Relaxed structures from a DFT study of these cases:
- a layer of atomic F on the Rh(111) surface; 10.6 F atoms/nm²
- subsurface interstitial F under the Rh(111) surface

They can include metastable forms, forms that only their symmetry keeps from distorting, and reference structures, such as a clean host or a free molecule. Many lattices were held, and may come from another functional. Learned potentials proposed many of the starting structures, and made any amorphous part.

A slab (6 F and 54 Rh atoms), relaxed in rev-vdW-DF2 with the first 18 atoms held:
60
Lattice="8.0755 0 0 -4.0377 6.9936 0 0 0 24.5" pbc="T T F"
Rh 1.346 0.777 5.5
Rh 4.038 0.777 5.5
Rh 6.73 0.777 5.5
Rh 0 3.108 5.5
Rh 2.692 3.108 5.5
Rh 5.384 3.108 5.5
Rh -1.346 5.439 5.5
Rh 1.346 5.439 5.5
Rh 4.038 5.439 5.5
Rh 0 0 7.698
Rh 2.692 0 7.698
Rh 5.384 0 7.698
Rh -1.346 2.331 7.698
Rh 1.346 2.331 7.698
Rh 4.038 2.331 7.698
Rh -2.692 4.662 7.698
Rh 0 4.662 7.698
Rh 2.692 4.662 7.698
Rh 0.004 1.552 9.885
Rh 2.691 1.553 9.875
Rh 5.385 1.553 9.875
Rh -1.344 3.884 9.875
Rh 1.348 3.885 9.877
Rh 4.042 3.883 9.868
Rh -2.691 6.218 9.875
Rh 0.001 6.216 9.871
Rh 2.693 6.215 9.877
Rh 1.35 0.775 12.102
Rh 4.039 0.777 12.074
Rh 6.728 0.774 12.091
Rh 0.001 3.111 12.091
Rh 2.691 3.115 12.077
Rh 5.39 3.104 12.087
Rh -1.345 5.439 12.074
Rh 1.332 5.448 12.084
Rh 4.031 5.437 12.077
Rh 4.029 2.329 14.243
Rh -2.695 4.671 14.243
Rh -0.002 0.013 14.259
Rh 2.68 0.006 14.326
Rh 1.333 2.326 14.258
Rh 6.705 2.345 14.33
Rh -0.004 4.672 14.334
Rh 2.7 4.657 14.259
Rh 1.335 6.992 14.333
Rh 5.396 1.517 16.443
Rh 0 1.554 16.42
Rh 2.646 1.563 16.416
Rh -1.308 3.892 16.442
Rh 1.354 3.87 16.412
Rh 4.031 3.889 16.354
Rh 2.708 6.216 16.411
Rh -2.723 6.252 16.417
Rh 0.052 6.187 16.488
F 5.359 3.122 17.95
F 2.358 2.972 18.032
F 3.986 5.795 18.032
F 4.51 0.521 18.094
F -0.901 5.166 18.091
F -0.089 1.605 18.335

A slab (6 F and 54 Rh atoms), relaxed in rev-vdW-DF2 with the first 18 atoms held:
60
Lattice="8.0755 0 0 -4.0377 6.9936 0 0 0 24.5" pbc="T T F"
Rh 1.346 0.777 5.5
Rh 4.038 0.777 5.5
Rh 6.73 0.777 5.5
Rh 0 3.108 5.5
Rh 2.692 3.108 5.5
Rh 5.384 3.108 5.5
Rh -1.346 5.439 5.5
Rh 1.346 5.439 5.5
Rh 4.038 5.439 5.5
Rh 0 0 7.698
Rh 2.692 0 7.698
Rh 5.384 0 7.698
Rh -1.346 2.331 7.698
Rh 1.346 2.331 7.698
Rh 4.038 2.331 7.698
Rh -2.692 4.662 7.698
Rh 0 4.662 7.698
Rh 2.692 4.662 7.698
Rh 0.005 1.557 9.88
Rh 2.691 1.554 9.882
Rh 5.383 1.557 9.869
Rh -1.343 3.884 9.875
Rh 1.345 3.884 9.882
Rh 4.039 3.886 9.875
Rh -2.691 6.22 9.875
Rh 0.001 6.217 9.874
Rh 2.694 6.214 9.869
Rh 1.353 0.779 12.096
Rh 4.042 0.776 12.078
Rh 6.732 0.778 12.069
Rh 0.005 3.113 12.097
Rh 2.702 3.114 12.085
Rh 5.385 3.102 12.086
Rh -1.341 5.442 12.083
Rh 1.347 5.444 12.078
Rh 4.033 5.443 12.086
Rh 5.38 4.66 14.234
Rh -1.344 2.343 14.262
Rh 1.336 2.325 14.321
Rh 4.025 2.331 14.306
Rh -0.011 4.646 14.287
Rh 2.685 4.651 14.306
Rh -4.027 6.989 14.261
Rh -1.365 6.992 14.287
Rh 1.343 6.991 14.314
Rh 2.675 1.54 16.447
Rh 5.352 1.522 16.409
Rh 0.007 1.558 16.416
Rh -1.326 3.866 16.417
Rh 1.327 3.877 16.446
Rh 3.999 3.863 16.417
Rh -2.7 6.243 16.415
Rh 0.026 6.231 16.417
Rh 2.648 6.205 16.408
F 6.975 0.919 18.037
F 5.365 3.066 17.964
F 3.992 5.446 17.964
F -1.167 5.535 17.983
F 2.741 1.434 18.358
F 1.269 3.988 18.357

A slab (6 F and 54 Rh atoms), relaxed in rev-vdW-DF2 with the first 18 atoms held:
60
Lattice="8.0755 0 0 -4.0377 6.9936 0 0 0 24.5" pbc="T T F"
Rh 1.346 0.777 5.5
Rh 4.038 0.777 5.5
Rh 6.73 0.777 5.5
Rh 0 3.108 5.5
Rh 2.692 3.108 5.5
Rh 5.384 3.108 5.5
Rh -1.346 5.439 5.5
Rh 1.346 5.439 5.5
Rh 4.038 5.439 5.5
Rh 0 0 7.698
Rh 2.692 0 7.698
Rh 5.384 0 7.698
Rh -1.346 2.331 7.698
Rh 1.346 2.331 7.698
Rh 4.038 2.331 7.698
Rh -2.692 4.662 7.698
Rh 0 4.662 7.698
Rh 2.692 4.662 7.698
Rh 0 1.557 9.873
Rh 2.69 1.553 9.871
Rh 5.385 1.553 9.871
Rh -1.343 3.887 9.882
Rh 1.343 3.887 9.882
Rh 4.038 3.887 9.871
Rh -2.689 6.215 9.874
Rh 0 6.214 9.883
Rh 2.689 6.215 9.874
Rh 1.35 0.779 12.081
Rh 4.038 0.78 12.074
Rh 6.726 0.779 12.081
Rh 0 3.105 12.098
Rh 2.694 3.107 12.074
Rh 5.381 3.107 12.074
Rh -1.349 5.442 12.098
Rh 1.349 5.442 12.098
Rh 4.038 5.435 12.081
Rh 0 0 14.237
Rh -1.334 2.337 14.284
Rh 1.334 2.337 14.284
Rh 4.038 2.331 14.314
Rh -2.68 4.67 14.284
Rh 0 4.662 14.32
Rh 2.681 4.67 14.284
Rh -1.346 6.98 14.285
Rh 1.347 6.98 14.285
Rh 0 1.584 16.414
Rh 2.73 1.576 16.416
Rh 5.346 1.577 16.416
Rh 4.038 3.842 16.415
Rh -1.35 3.882 16.44
Rh 1.352 3.882 16.44
Rh -2.666 6.202 16.415
Rh 0.001 6.222 16.441
Rh 2.667 6.202 16.416
F 1.49 0.856 17.971
F 6.583 0.86 17.971
F 4.038 5.273 17.971
F -1.506 3.79 18.342
F 1.517 3.788 18.341
F 0.002 6.404 18.343

A slab (6 F and 54 Rh atoms), relaxed in rev-vdW-DF2 with the first 18 atoms held:
60
Lattice="8.0755 0 0 -4.0377 6.9936 0 0 0 24.5" pbc="T T F"
Rh 1.346 0.777 5.5
Rh 4.038 0.777 5.5
Rh 6.73 0.777 5.5
Rh 0 3.108 5.5
Rh 2.692 3.108 5.5
Rh 5.384 3.108 5.5
Rh -1.346 5.439 5.5
Rh 1.346 5.439 5.5
Rh 4.038 5.439 5.5
Rh 0 0 7.698
Rh 2.692 0 7.698
Rh 5.384 0 7.698
Rh -1.346 2.331 7.698
Rh 1.346 2.331 7.698
Rh 4.038 2.331 7.698
Rh -2.692 4.662 7.698
Rh 0 4.662 7.698
Rh 2.692 4.662 7.698
Rh 2.692 1.549 9.9
Rh -0.003 1.558 9.874
Rh 5.387 1.558 9.874
Rh -1.346 3.884 9.881
Rh 1.342 3.887 9.868
Rh 4.042 3.887 9.868
Rh -2.695 6.215 9.869
Rh 0.003 6.215 9.869
Rh 2.692 6.219 9.875
Rh 1.345 0.779 12.08
Rh 4.039 0.778 12.08
Rh 6.73 0.773 12.097
Rh 0.002 3.108 12.097
Rh 2.692 3.114 12.062
Rh 5.382 3.108 12.097
Rh -1.346 5.447 12.07
Rh 1.343 5.445 12.084
Rh 4.041 5.445 12.084
Rh 2.692 0 14.319
Rh 1.345 2.33 14.261
Rh 4.039 2.33 14.261
Rh 6.73 2.316 14.31
Rh 0.005 4.649 14.277
Rh 5.378 4.649 14.278
Rh 2.692 4.697 14.254
Rh 1.376 6.987 14.291
Rh 4.007 6.987 14.291
Rh 2.692 1.514 16.406
Rh 0.023 1.55 16.44
Rh 5.361 1.55 16.44
Rh -1.346 3.902 16.447
Rh 1.344 3.889 16.365
Rh 4.039 3.888 16.366
Rh -2.681 6.222 16.382
Rh -0.01 6.221 16.382
F 2.695 3.014 17.966
F 1.266 5.714 18.043
F 4.117 5.713 18.042
Rh 6.73 0.105 18.242
F -1.349 4.09 18.362
F 0.077 1.451 18.534
F 5.311 1.455 18.533

A slab (6 F and 54 Rh atoms), relaxed in rev-vdW-DF2 with the first 18 atoms held:
60
Lattice="8.0755 0 0 -4.0377 6.9936 0 0 0 24.5" pbc="T T F"
Rh 1.346 0.777 5.5
Rh 4.038 0.777 5.5
Rh 6.73 0.777 5.5
Rh 0 3.108 5.5
Rh 2.692 3.108 5.5
Rh 5.384 3.108 5.5
Rh -1.346 5.439 5.5
Rh 1.346 5.439 5.5
Rh 4.038 5.439 5.5
Rh 0 0 7.698
Rh 2.692 0 7.698
Rh 5.384 0 7.698
Rh -1.346 2.331 7.698
Rh 1.346 2.331 7.698
Rh 4.038 2.331 7.698
Rh -2.692 4.662 7.698
Rh 0 4.662 7.698
Rh 2.692 4.662 7.698
Rh -0.003 1.559 9.866
Rh 2.691 1.554 9.892
Rh 5.381 1.554 9.875
Rh -1.344 3.887 9.883
Rh 1.344 3.886 9.871
Rh 4.044 3.891 9.873
Rh -2.687 6.215 9.876
Rh -0.002 6.213 9.872
Rh 2.696 6.216 9.869
Rh 1.342 0.785 12.07
Rh 4.034 0.779 12.083
Rh 6.735 0.775 12.077
Rh 0.005 3.106 12.1
Rh 2.705 3.105 12.061
Rh 5.387 3.102 12.093
Rh -1.35 5.436 12.105
Rh 1.351 5.432 12.073
Rh 4.042 5.432 12.096
Rh 0.006 0.001 14.244
Rh 2.705 4.661 14.247
Rh 1.325 6.988 14.191
Rh -1.342 2.345 14.274
Rh 1.347 2.32 14.288
Rh 4.033 2.308 14.333
Rh 0.008 4.67 14.277
Rh 5.365 4.681 14.332
Rh -1.354 6.974 14.284
F 2.425 6.781 16.289
Rh 2.7 1.513 16.436
Rh 0.034 1.698 16.434
Rh -1.316 3.942 16.442
Rh 1.384 3.904 16.41
Rh -0.049 6.216 16.428
Rh 5.37 1.662 16.487
Rh 4.063 3.774 16.468
Rh -2.75 6.203 16.507
Rh 2.95 5.532 17.706
F 1.782 0.519 18.108
F 6.8 1.367 18.074
F 0.963 6.032 18.279
F -1.291 4.13 18.357
F 3.737 3.943 18.632

A slab (6 F and 54 Rh atoms), relaxed in rev-vdW-DF2 with the first 18 atoms held:
60
Lattice="8.0755 0 0 -4.0377 6.9936 0 0 0 24.5" pbc="T T F"
Rh 1.346 0.777 5.5
Rh 4.038 0.777 5.5
Rh 6.73 0.777 5.5
Rh 0 3.108 5.5
Rh 2.692 3.108 5.5
Rh 5.384 3.108 5.5
Rh -1.346 5.439 5.5
Rh 1.346 5.439 5.5
Rh 4.038 5.439 5.5
Rh 0 0 7.698
Rh 2.692 0 7.698
Rh 5.384 0 7.698
Rh -1.346 2.331 7.698
Rh 1.346 2.331 7.698
Rh 4.038 2.331 7.698
Rh -2.692 4.662 7.698
Rh 0 4.662 7.698
Rh 2.692 4.662 7.698
Rh 2.691 1.549 9.875
Rh 0.004 1.555 9.865
Rh 5.38 1.557 9.897
Rh -1.342 3.886 9.876
Rh 1.346 3.886 9.878
Rh 4.042 3.888 9.874
Rh -2.69 6.216 9.874
Rh 0.001 6.213 9.876
Rh 2.693 6.212 9.865
Rh 1.359 0.783 12.084
Rh 4.039 0.779 12.083
Rh 6.735 0.774 12.062
Rh 0.005 3.105 12.095
Rh 2.696 3.106 12.075
Rh 5.383 3.106 12.083
Rh -1.346 5.44 12.101
Rh 1.351 5.437 12.094
Rh 4.04 5.426 12.084
Rh -0.001 0.001 14.186
Rh 5.366 0.012 14.25
Rh 6.711 2.341 14.25
Rh 1.344 2.311 14.289
Rh -2.678 4.682 14.299
Rh -0.014 4.671 14.272
Rh 2.708 4.674 14.289
Rh -1.355 6.973 14.299
Rh 4.021 2.341 14.351
Rh 5.34 1.58 16.414
Rh -0.009 1.665 16.421
Rh -1.33 3.856 16.434
Rh 1.36 3.878 16.403
Rh 0.034 6.218 16.434
Rh 2.592 6.17 16.421
Rh 2.71 1.553 16.465
Rh 4.048 3.871 16.465
F -3.422 6.64 16.581
F 6.638 0.831 17.983
F 2.051 0.663 18.315
F 4.489 4.887 18.314
Rh -1.707 5.649 18.375
F -1.219 3.74 18.559
F 0.19 6.181 18.56

A slab (6 F and 54 Rh atoms), relaxed in rev-vdW-DF2 with the first 18 atoms held:
60
Lattice="8.0755 0 0 -4.0377 6.9936 0 0 0 24.5" pbc="T T F"
Rh 1.346 0.777 5.5
Rh 4.038 0.777 5.5
Rh 6.73 0.777 5.5
Rh 0 3.108 5.5
Rh 2.692 3.108 5.5
Rh 5.384 3.108 5.5
Rh -1.346 5.439 5.5
Rh 1.346 5.439 5.5
Rh 4.038 5.439 5.5
Rh 0 0 7.698
Rh 2.692 0 7.698
Rh 5.384 0 7.698
Rh -1.346 2.331 7.698
Rh 1.346 2.331 7.698
Rh 4.038 2.331 7.698
Rh -2.692 4.662 7.698
Rh 0 4.662 7.698
Rh 2.692 4.662 7.698
Rh 2.686 1.545 9.875
Rh -0.01 1.565 9.864
Rh 5.383 1.555 9.887
Rh -1.345 3.891 9.88
Rh 1.341 3.89 9.874
Rh 4.038 3.89 9.865
Rh -2.691 6.208 9.865
Rh -0.002 6.217 9.882
Rh 2.688 6.216 9.871
Rh 1.371 0.785 11.993
Rh 2.702 3.096 12.049
Rh 4.056 0.783 12.096
Rh 6.732 0.768 12.07
Rh -0.003 3.088 12.107
Rh 5.389 3.112 12.099
Rh -1.363 5.442 12.12
Rh 4.022 5.418 12.061
Rh 1.353 5.45 12.091
F 0.58 0.259 14.074
Rh 2.638 4.596 14.216
Rh 5.447 0 14.313
Rh 4.033 2.306 14.328
Rh 1.347 2.357 14.298
Rh 6.7 2.379 14.284
Rh -0.004 4.663 14.292
Rh 5.349 4.665 14.287
Rh -1.21 6.957 14.315
Rh 3.618 6.398 15.706
Rh 5.372 1.639 16.43
Rh 1.322 3.867 16.428
Rh -1.378 3.957 16.447
Rh 2.664 1.57 16.454
Rh -0.032 1.737 16.546
Rh 3.999 3.954 16.454
Rh 0.064 6.281 16.506
Rh -2.423 6.218 17.341
Rh 2.326 5.698 17.638
F 6.664 1.263 18.088
F 2.233 0.996 18.383
F -1.65 4.508 18.395
F 0.55 6.317 18.54
F 4.046 5.922 18.712

A slab (6 F and 54 Rh atoms), relaxed in rev-vdW-DF2 with the first 18 atoms held:
60
Lattice="8.0755 0 0 -4.0377 6.9936 0 0 0 24.5" pbc="T T F"
Rh 1.346 0.777 5.5
Rh 4.038 0.777 5.5
Rh 6.73 0.777 5.5
Rh 0 3.108 5.5
Rh 2.692 3.108 5.5
Rh 5.384 3.108 5.5
Rh -1.346 5.439 5.5
Rh 1.346 5.439 5.5
Rh 4.038 5.439 5.5
Rh 0 0 7.698
Rh 2.692 0 7.698
Rh 5.384 0 7.698
Rh -1.346 2.331 7.698
Rh 1.346 2.331 7.698
Rh 4.038 2.331 7.698
Rh -2.692 4.662 7.698
Rh 0 4.662 7.698
Rh 2.692 4.662 7.698
Rh 2.7 1.549 9.871
Rh -0.001 1.551 9.875
Rh 5.393 1.555 9.866
Rh -1.348 3.89 9.879
Rh 1.341 3.887 9.883
Rh 4.041 3.889 9.868
Rh -2.688 6.214 9.876
Rh -0.003 6.206 9.869
Rh 2.694 6.212 9.876
Rh 4.02 0.785 11.997
Rh 1.355 0.785 12.072
Rh 6.751 0.772 12.078
Rh -0.013 3.114 12.1
Rh 2.68 3.12 12.06
Rh 5.391 3.086 12.081
Rh -1.328 5.442 12.129
Rh 1.353 5.439 12.077
Rh 4.033 5.436 12.092
F 4.892 0.388 14.076
Rh 1.352 2.363 14.241
Rh -3.96 6.986 14.238
Rh -1.313 2.297 14.319
Rh 3.961 2.399 14.264
Rh 5.386 4.63 14.278
Rh 2.667 4.69 14.276
Rh -0.024 4.661 14.354
Rh -1.396 6.95 14.363
Rh 2.049 6.877 15.679
Rh 0.038 1.545 16.411
Rh 4.038 3.815 16.405
Rh 1.35 3.96 16.446
Rh 2.676 1.575 16.453
Rh -1.38 3.794 16.467
Rh -2.794 6.142 16.495
Rh -0.19 6.118 16.694
Rh 5.148 1.646 17.275
Rh 2.923 5.689 17.595
F 1.319 1.748 18.103
F 6.122 3.165 18.368
F -3.34 6.06 18.518
F 6.124 0.346 18.574
F -0.382 6.085 18.605

A slab (6 F and 54 Rh atoms), relaxed in rev-vdW-DF2 with the first 18 atoms held:
60
Lattice="8.0755 0 0 -4.0377 6.9936 0 0 0 24.5" pbc="T T F"
Rh 1.346 0.777 5.5
Rh 4.038 0.777 5.5
Rh 6.73 0.777 5.5
Rh 0 3.108 5.5
Rh 2.692 3.108 5.5
Rh 5.384 3.108 5.5
Rh -1.346 5.439 5.5
Rh 1.346 5.439 5.5
Rh 4.038 5.439 5.5
Rh 0 0 7.698
Rh 2.692 0 7.698
Rh 5.384 0 7.698
Rh -1.346 2.331 7.698
Rh 1.346 2.331 7.698
Rh 4.038 2.331 7.698
Rh -2.692 4.662 7.698
Rh 0 4.662 7.698
Rh 2.692 4.662 7.698
Rh 0.003 1.554 9.87
Rh 2.691 1.553 9.869
Rh 5.378 1.559 9.878
Rh -1.356 3.891 9.879
Rh 1.344 3.882 9.871
Rh 4.043 3.882 9.879
Rh -2.684 6.223 9.869
Rh 0 6.214 9.882
Rh 2.689 6.223 9.86
Rh -0.003 3.122 12.045
Rh 4.047 5.428 12.045
Rh 1.338 0.791 12.092
Rh 4.04 0.781 12.086
Rh 6.718 0.764 12.05
Rh 2.708 3.112 12.065
Rh 5.395 3.092 12.118
Rh -1.354 5.431 12.12
Rh 1.355 5.427 12.079
Rh 4.066 6.919 14.212
Rh 1.311 6.973 14.223
Rh 3.998 2.322 14.325
Rh 1.415 2.381 14.256
Rh 2.71 4.642 14.294
Rh 5.391 4.627 14.284
Rh -0.003 4.711 14.267
Rh 2.666 0.008 14.351
F -0.729 2.062 14.384
Rh 5.987 1.778 15.957
Rh 1.352 4.015 16.412
Rh 2.692 6.306 16.357
Rh 2.434 1.583 16.511
Rh 4.123 3.786 16.501
Rh -1.282 4.11 16.454
Rh -2.754 6.217 16.472
Rh 0.061 6.365 16.477
Rh -0.029 1.317 17.367
Rh 4.559 1.585 17.843
F 0.071 3.632 18.082
F 4.445 5.136 18.132
F 1.839 1.511 18.493
F 0.257 6.623 18.538
F 6.466 1.435 18.748

A slab (6 F and 54 Rh atoms), relaxed in rev-vdW-DF2 with the first 18 atoms held:
60
Lattice="8.0755 0 0 -4.0377 6.9936 0 0 0 24.5" pbc="T T F"
Rh 1.346 0.777 5.5
Rh 4.038 0.777 5.5
Rh 6.73 0.777 5.5
Rh 0 3.108 5.5
Rh 2.692 3.108 5.5
Rh 5.384 3.108 5.5
Rh -1.346 5.439 5.5
Rh 1.346 5.439 5.5
Rh 4.038 5.439 5.5
Rh 0 0 7.698
Rh 2.692 0 7.698
Rh 5.384 0 7.698
Rh -1.346 2.331 7.698
Rh 1.346 2.331 7.698
Rh 4.038 2.331 7.698
Rh -2.692 4.662 7.698
Rh 0 4.662 7.698
Rh 2.692 4.662 7.698
Rh 0.002 1.555 9.866
Rh 2.689 1.552 9.869
Rh 5.387 1.553 9.867
Rh -1.341 3.888 9.873
Rh 1.347 3.885 9.869
Rh 4.04 3.889 9.882
Rh -2.691 6.211 9.884
Rh -0.002 6.216 9.874
Rh 2.69 6.213 9.876
Rh 1.343 0.758 12.059
Rh 4.028 0.785 12.074
Rh 6.719 0.775 12.054
Rh 0.004 3.087 12.083
Rh 2.699 3.111 12.065
Rh 5.374 3.129 12.065
Rh -1.353 5.442 12.11
Rh 1.357 5.439 12.092
Rh 4.031 5.459 12.11
Rh 1.398 2.343 14.229
Rh 6.695 2.38 14.234
Rh 1.316 6.987 14.212
Rh 4.018 2.343 14.306
Rh -2.681 4.647 14.288
Rh 2.675 4.65 14.293
Rh 0.015 4.657 14.306
Rh -1.317 6.979 14.288
F -0.047 0.661 14.527
Rh 3.082 6.548 16.104
Rh 2.709 1.531 16.425
Rh 5.443 1.557 16.374
Rh 4.05 3.897 16.418
Rh -2.532 6.169 16.413
Rh 0.119 6.21 16.431
Rh 1.264 3.742 16.484
Rh -1.334 3.879 16.482
Rh -0.209 1.65 17.419
Rh 2.217 5.487 18.135
F 1.834 1.344 18.277
F 3.954 4.527 18.41
F -0.922 3.391 18.463
F 0.453 6.356 18.478
F 7.157 0.328 18.87

A slab (6 F and 54 Rh atoms), relaxed in rev-vdW-DF2 with the first 18 atoms held:
60
Lattice="8.0755 0 0 -4.0377 6.9936 0 0 0 24.5" pbc="T T F"
Rh 1.346 0.777 5.5
Rh 4.038 0.777 5.5
Rh 6.73 0.777 5.5
Rh 0 3.108 5.5
Rh 2.692 3.108 5.5
Rh 5.384 3.108 5.5
Rh -1.346 5.439 5.5
Rh 1.346 5.439 5.5
Rh 4.038 5.439 5.5
Rh 0 0 7.698
Rh 2.692 0 7.698
Rh 5.384 0 7.698
Rh -1.346 2.331 7.698
Rh 1.346 2.331 7.698
Rh 4.038 2.331 7.698
Rh -2.692 4.662 7.698
Rh 0 4.662 7.698
Rh 2.692 4.662 7.698
Rh 2.645 1.577 9.825
Rh 5.431 1.579 9.827
Rh -0.002 6.164 9.829
Rh 0 1.554 9.897
Rh -1.344 3.888 9.904
Rh 1.341 3.887 9.898
Rh 4.039 3.888 9.899
Rh -2.693 6.214 9.903
Rh 2.693 6.215 9.905
Rh 4.038 0.778 11.726
Rh 1.359 0.774 12.144
Rh 6.716 0.774 12.145
Rh 2.697 3.102 12.127
Rh 5.377 3.104 12.139
Rh 1.346 5.446 12.15
Rh 4.034 5.435 12.128
Rh -0.002 3.104 12.179
Rh -1.346 5.445 12.167
F 4.043 0.738 13.66
Rh 4.04 6.977 14.326
Rh -1.341 2.324 14.385
Rh 1.34 2.317 14.356
Rh -2.692 4.665 14.399
Rh -0.008 4.684 14.399
Rh 2.698 4.67 14.362
Rh 4.036 2.555 14.566
Rh -1.545 6.874 14.636
Rh 1.552 6.875 14.642
Rh 0.016 1.592 16.513
Rh 1.336 3.873 16.508
Rh 2.736 1.627 16.584
Rh 5.329 1.622 16.582
Rh -1.317 3.875 16.564
Rh 4.024 3.899 16.643
Rh 0.005 6.194 16.625
Rh -2.72 6.137 16.682
Rh 2.712 6.114 16.69
F 1.464 0.946 18.138
F 6.635 0.856 18.092
F 4.032 5.233 18.302
F -1.28 3.74 18.482
F 0.059 6.357 18.538

A slab (6 F and 54 Rh atoms), relaxed in rev-vdW-DF2 with the first 18 atoms held:
60
Lattice="8.0755 0 0 -4.0377 6.9936 0 0 0 24.5" pbc="T T F"
Rh 1.346 0.777 5.5
Rh 4.038 0.777 5.5
Rh 6.73 0.777 5.5
Rh 0 3.108 5.5
Rh 2.692 3.108 5.5
Rh 5.384 3.108 5.5
Rh -1.346 5.439 5.5
Rh 1.346 5.439 5.5
Rh 4.038 5.439 5.5
Rh 0 0 7.698
Rh 2.692 0 7.698
Rh 5.384 0 7.698
Rh -1.346 2.331 7.698
Rh 1.346 2.331 7.698
Rh 4.038 2.331 7.698
Rh -2.692 4.662 7.698
Rh 0 4.662 7.698
Rh 2.692 4.662 7.698
Rh 1.326 3.897 9.848
Rh 0.004 1.545 9.891
Rh 2.695 1.551 9.879
Rh 5.387 1.552 9.882
Rh -1.328 3.898 9.861
Rh 4.042 3.884 9.879
Rh -2.696 6.219 9.9
Rh -0.002 6.195 9.861
Rh 2.702 6.218 9.891
Rh 4.042 0.552 11.993
Rh 2.494 3.223 11.968
Rh 5.581 3.217 11.994
Rh 1.357 0.788 12.136
Rh 6.722 0.782 12.131
Rh -0.001 3.111 12.148
Rh 1.343 5.439 12.148
Rh 4.034 5.425 12.136
Rh -1.362 5.449 12.188
F 4.024 2.339 12.918
Rh -4.031 6.99 14.287
Rh 5.352 0.017 14.362
Rh 1.349 2.332 14.374
Rh 6.699 2.35 14.362
Rh -0.013 4.669 14.403
Rh 2.693 4.659 14.374
Rh 2.678 0.012 14.458
Rh 5.366 4.668 14.458
Rh 4.018 2.342 14.89
Rh 0.022 1.549 16.467
Rh -1.311 3.858 16.541
Rh 1.375 3.869 16.507
Rh 0.041 6.2 16.542
Rh 2.708 6.201 16.466
Rh -2.651 6.193 16.629
Rh 5.429 1.528 16.723
Rh 2.69 1.577 16.815
Rh 4.018 3.877 16.815
F 6.815 0.727 18.118
F 1.698 0.615 18.307
F 4.357 5.215 18.307
F -1.11 3.662 18.444
F 0.31 6.126 18.445

A slab (6 F and 54 Rh atoms), relaxed in rev-vdW-DF2 with the first 18 atoms held:
60
Lattice="8.0755 0 0 -4.0377 6.9936 0 0 0 24.5" pbc="T T F"
Rh 1.346 0.777 5.5
Rh 4.038 0.777 5.5
Rh 6.73 0.777 5.5
Rh 0 3.108 5.5
Rh 2.692 3.108 5.5
Rh 5.384 3.108 5.5
Rh -1.346 5.439 5.5
Rh 1.346 5.439 5.5
Rh 4.038 5.439 5.5
Rh 0 0 7.698
Rh 2.692 0 7.698
Rh 5.384 0 7.698
Rh -1.346 2.331 7.698
Rh 1.346 2.331 7.698
Rh 4.038 2.331 7.698
Rh -2.692 4.662 7.698
Rh 0 4.662 7.698
Rh 2.692 4.662 7.698
Rh -0.001 1.553 9.872
Rh 2.691 1.557 9.874
Rh 5.387 1.554 9.875
Rh -1.345 3.886 9.879
Rh 1.351 3.881 9.877
Rh 4.038 3.883 9.876
Rh -2.688 6.216 9.875
Rh -0.004 6.214 9.876
Rh 2.695 6.221 9.876
Rh 1.346 0.781 12.075
Rh 4.032 0.781 12.076
Rh 6.725 0.78 12.094
Rh 0.006 3.107 12.076
Rh 2.705 3.117 12.096
Rh 5.385 3.105 12.084
Rh -1.347 5.431 12.103
Rh 1.349 5.44 12.08
Rh 4.043 5.437 12.075
Rh 2.688 0.006 14.234
Rh 0.013 0.002 14.258
Rh 5.402 0.013 14.269
Rh 1.331 2.322 14.283
Rh 4.027 2.348 14.333
Rh 6.705 2.339 14.298
Rh 2.693 4.643 14.277
Rh -0.018 4.662 14.274
Rh 5.384 4.66 14.333
Rh -0.032 1.544 16.396
Rh 2.667 1.537 16.434
Rh 1.34 3.88 16.409
Rh -2.643 6.246 16.418
Rh 0.028 6.22 16.369
Rh 2.702 6.213 16.382
Rh 5.398 1.459 16.462
Rh 3.926 3.898 16.486
Rh -1.268 3.975 16.488
F 5.383 3.14 17.918
F 4.774 0.247 18.088
F 2.067 0.365 18.076
F 0.195 4.072 18.112
F 3.441 5.242 18.09
F -0.357 1.415 18.28

A slab (6 F and 54 Rh atoms), relaxed in rev-vdW-DF2 with the first 18 atoms held:
60
Lattice="8.0755 0 0 -4.0377 6.9936 0 0 0 24.5" pbc="T T F"
Rh 1.346 0.777 5.5
Rh 4.038 0.777 5.5
Rh 6.73 0.777 5.5
Rh 0 3.108 5.5
Rh 2.692 3.108 5.5
Rh 5.384 3.108 5.5
Rh -1.346 5.439 5.5
Rh 1.346 5.439 5.5
Rh 4.038 5.439 5.5
Rh 0 0 7.698
Rh 2.692 0 7.698
Rh 5.384 0 7.698
Rh -1.346 2.331 7.698
Rh 1.346 2.331 7.698
Rh 4.038 2.331 7.698
Rh -2.692 4.662 7.698
Rh 0 4.662 7.698
Rh 2.692 4.662 7.698
Rh -0.005 1.557 9.874
Rh 2.695 1.554 9.864
Rh 5.383 1.554 9.876
Rh -1.345 3.885 9.876
Rh 1.343 3.885 9.873
Rh 4.038 3.885 9.908
Rh -2.69 6.213 9.864
Rh -0.001 6.217 9.872
Rh 2.692 6.219 9.873
Rh 1.339 0.781 12.055
Rh 4.03 0.78 12.085
Rh 6.729 0.783 12.096
Rh -0.006 3.106 12.096
Rh 2.685 3.104 12.08
Rh 5.382 3.11 12.099
Rh -1.352 5.445 12.086
Rh 1.348 5.439 12.081
Rh 4.04 5.448 12.079
Rh 0.003 0.033 14.276
Rh 5.4 0.006 14.257
Rh -1.33 2.324 14.327
Rh 1.319 2.312 14.276
Rh 4.047 2.339 14.292
Rh 0.003 4.646 14.255
Rh 2.687 4.665 14.288
Rh 5.382 4.652 14.294
Rh -1.325 6.982 14.276
Rh 2.681 1.532 16.376
Rh 1.328 3.808 16.369
Rh 4.024 3.893 16.412
Rh -2.679 6.242 16.374
Rh -0.04 6.239 16.414
Rh 2.752 6.272 16.371
Rh 5.366 1.535 16.451
Rh -1.341 3.912 16.455
F 1.187 5.53 17.947
F 8.03 0.012 18.1
F 1.314 2.391 18.109
Rh -0.63 1.925 18.217
F 3.903 3.966 18.327
F 5.545 1.438 18.516
F -1.174 3.809 18.52
